Relaxed crystal structures

Sr3TiO5 (I4/mcm), relaxed in r2SCANh:
{"group": "I4/mcm", "cell": {"a": 6.889, "c": 11.429}, "sites": [["Sr", "4a", 0, 0, 0.25], ["Sr", "8h", 0.1795, 0.6795, 0], ["Ti", "4b", 0, 0.5, 0.25], ["O", "4c", 0, 0, 0], ["O", "16l", 0.145, 0.645, 0.3473]]}

Sr24HfTi7O40 (I-4m2), relaxed in r2SCANh:
{"group": "I-4m2", "cell": {"a": 9.749, "c": 23.003}, "sites": [["Sr", "8g", 0.2538, 0.2538, 0], ["Sr", "8h", 0.25, 0.75, 0.25], ["Sr", "8i", 0.1799, 0, 0.3743], ["Sr", "8i", 0.181, 0, 0.8735], ["Sr", "8i", 0.32, 0, 0.6254], ["Sr", "8i", 0.322, 0, 0.1265], ["Hf", "2a", 0, 0, 0], ["Ti", "2b", 0, 0, 0.5], ["Ti", "2c", 0, 0.5, 0.25], ["Ti", "2d", 0, 0.5, 0.75], ["Ti", "4e", 0, 0, 0.2502], ["Ti", "4f", 0, 0.5, 0.5], ["O", "8i", 0.1449, 0, 0.2018], ["O", "8i", 0.1452, 0, 0.5482], ["O", "8i", 0.1448, 0, 0.7015], ["O", "8i", 0.1534, 0, 0.052], ["O", "8i", 0.3543, 0, 0.4518], ["O", "8i", 0.3552, 0, 0.2983], ["O", "8i", 0.3553, 0, 0.7983], ["O", "8i", 0.3548, 0, 0.9514], ["O", "16j", 0.2483, 0.2493, 0.3734]]}

Sr3HfO5 (I4/mcm), relaxed in r2SCANh:
{"group": "I4/mcm", "cell": {"a": 6.928, "c": 12.015}, "sites": [["Sr", "4a", 0, 0, 0.25], ["Sr", "8h", 0.1829, 0.6829, 0], ["Hf", "4b", 0, 0.5, 0.25], ["O", "4c", 0, 0, 0], ["O", "16l", 0.1546, 0.6546, 0.3492]]}

Sr24Ti7SnO40 (I-4m2), relaxed in r2SCANh:
{"group": "I-4m2", "cell": {"a": 9.742, "c": 22.999}, "sites": [["Sr", "8g", 0.2504, 0.2504, 0], ["Sr", "8h", 0.2468, 0.7468, 0.25], ["Sr", "8i", 0.1781, 0, 0.1234], ["Sr", "8i", 0.1799, 0, 0.6246], ["Sr", "8i", 0.3197, 0, 0.376], ["Sr", "8i", 0.3204, 0, 0.8757], ["Ti", "2a", 0, 0, 0], ["Ti", "2b", 0, 0, 0.5], ["Ti", "2c", 0, 0.5, 0.25], ["Ti", "4e", 0, 0, 0.2497], ["Ti", "4f", 0, 0.5, 0.0003], ["Sn", "2d", 0, 0.5, 0.75], ["O", "8i", 0.1448, 0, 0.4516], ["O", "8i", 0.1446, 0, 0.9515], ["O", "8i", 0.1461, 0, 0.2979], ["O", "8i", 0.1456, 0, 0.7985], ["O", "8i", 0.3493, 0, 0.1962], ["O", "8i", 0.3548, 0, 0.0479], ["O", "8i", 0.3551, 0, 0.5486], ["O", "8i", 0.3546, 0, 0.7018], ["O", "16j", 0.2483, 0.2508, 0.3763]]}

Sr24Ti7O36(CO4) (I-4m2), relaxed in r2SCANh:
{"group": "I-4m2", "cell": {"a": 9.734, "c": 22.519}, "sites": [["Sr", "8g", 0.2504, 0.2504, 0], ["Sr", "8h", 0.2593, 0.7593, 0.25], ["Sr", "8i", 0.1783, 0, 0.6259], ["Sr", "8i", 0.1827, 0, 0.1278], ["Sr", "8i", 0.3216, 0, 0.8737], ["Sr", "8i", 0.3248, 0, 0.3711], ["Ti", "2a", 0, 0, 0], ["Ti", "2b", 0, 0, 0.5], ["Ti", "2c", 0, 0.5, 0.25], ["Ti", "4e", 0, 0, 0.2497], ["Ti", "4f", 0, 0.5, 0.5005], ["C", "2d", 0, 0.5, 0.75], ["O", "8i", 0.1433, 0, 0.7999], ["O", "8i", 0.145, 0, 0.2982], ["O", "8i", 0.1454, 0, 0.4506], ["O", "8i", 0.1451, 0, 0.9507], ["O", "8i", 0.3548, 0, 0.0497], ["O", "8i", 0.3547, 0, 0.5489], ["O", "8i", 0.3559, 0, 0.7003], ["O", "8i", 0.3833, 0, 0.2123], ["O", "16j", 0.2459, 0.2519, 0.8719]]}

Sr24Ti7GeO40 (I-4m2), relaxed in r2SCANh:
{"group": "I-4m2", "cell": {"a": 9.74, "c": 22.803}, "sites": [["Sr", "8g", 0.2499, 0.2499, 0], ["Sr", "8h", 0.251, 0.751, 0.25], ["Sr", "8i", 0.1794, 0, 0.6251], ["Sr", "8i", 0.1809, 0, 0.1258], ["Sr", "8i", 0.321, 0, 0.3744], ["Sr", "8i", 0.3206, 0, 0.8749], ["Ti", "2a", 0, 0, 0], ["Ti", "2b", 0, 0, 0.5], ["Ti", "2c", 0, 0.5, 0.25], ["Ti", "4e", 0, 0, 0.2499], ["Ti", "4f", 0, 0.5, 0.5001], ["Ge", "2d", 0, 0.5, 0.75], ["O", "8i", 0.1452, 0, 0.2984], ["O", "8i", 0.145, 0, 0.4512], ["O", "8i", 0.1447, 0, 0.7988], ["O", "8i", 0.145, 0, 0.9512], ["O", "8i", 0.3549, 0, 0.0488], ["O", "8i", 0.355, 0, 0.5486], ["O", "8i", 0.355, 0, 0.7013], ["O", "8i", 0.3599, 0, 0.2021], ["O", "16j", 0.2496, 0.2501, 0.8744]]}

Sr24Ti7SiO40 (I-4m2), relaxed in r2SCANh:
{"group": "I-4m2", "cell": {"a": 9.736, "c": 22.698}, "sites": [["Sr", "8g", 0.2497, 0.2497, 0], ["Sr", "8h", 0.2533, 0.7533, 0.25], ["Sr", "8i", 0.179, 0, 0.6253], ["Sr", "8i", 0.1822, 0, 0.1271], ["Sr", "8i", 0.3209, 0, 0.8745], ["Sr", "8i", 0.322, 0, 0.3736], ["Ti", "2a", 0, 0, 0], ["Ti", "2b", 0, 0, 0.5], ["Ti", "2c", 0, 0.5, 0.25], ["Ti", "4e", 0, 0, 0.25], ["Ti", "4f", 0, 0.5, 0.5003], ["Si", "2d", 0, 0.5, 0.75], ["O", "8i", 0.1444, 0, 0.799], ["O", "8i", 0.145, 0, 0.2985], ["O", "8i", 0.1451, 0, 0.451], ["O", "8i", 0.1453, 0, 0.9511], ["O", "8i", 0.355, 0, 0.0492], ["O", "8i", 0.3549, 0, 0.5487], ["O", "8i", 0.3552, 0, 0.701], ["O", "8i", 0.3672, 0, 0.2058], ["O", "16j", 0.2485, 0.2507, 0.8735]]}

Sr24ZrTi7O40 (I-4m2), relaxed in r2SCANh:
{"group": "I-4m2", "cell": {"a": 9.748, "c": 23.024}, "sites": [["Sr", "8g", 0.2542, 0.2542, 0], ["Sr", "8h", 0.2499, 0.7499, 0.25], ["Sr", "8i", 0.1799, 0, 0.3742], ["Sr", "8i", 0.181, 0, 0.8734], ["Sr", "8i", 0.32, 0, 0.6255], ["Sr", "8i", 0.3223, 0, 0.1268], ["Zr", "2a", 0, 0, 0], ["Ti", "2b", 0, 0, 0.5], ["Ti", "2c", 0, 0.5, 0.25], ["Ti", "2d", 0, 0.5, 0.75], ["Ti", "4e", 0, 0, 0.2503], ["Ti", "4f", 0, 0.5, 0.5001], ["O", "8i", 0.1449, 0, 0.202], ["O", "8i", 0.1452, 0, 0.5481], ["O", "8i", 0.1448, 0, 0.7015], ["O", "8i", 0.1538, 0, 0.0527], ["O", "8i", 0.3542, 0, 0.4518], ["O", "8i", 0.3545, 0, 0.9516], ["O", "8i", 0.3552, 0, 0.2983], ["O", "8i", 0.3553, 0, 0.7983], ["O", "16j", 0.2481, 0.2492, 0.3733]]}

Sr3TiO5 (P4/ncc), relaxed in r2SCANh:
{"group": "P4/ncc", "origin": 2, "cell": {"a": 7.165, "c": 11.219}, "sites": [["Sr", "4c", 0.25, 0.25, -0.0151], ["Sr", "8f", 0.051, 0.949, 0.25], ["Ti", "4b", 0.75, 0.25, 0], ["O", "4c", 0.25, 0.25, 0.201], ["O", "16g", 0.0684, 0.6707, 0.0994]]}
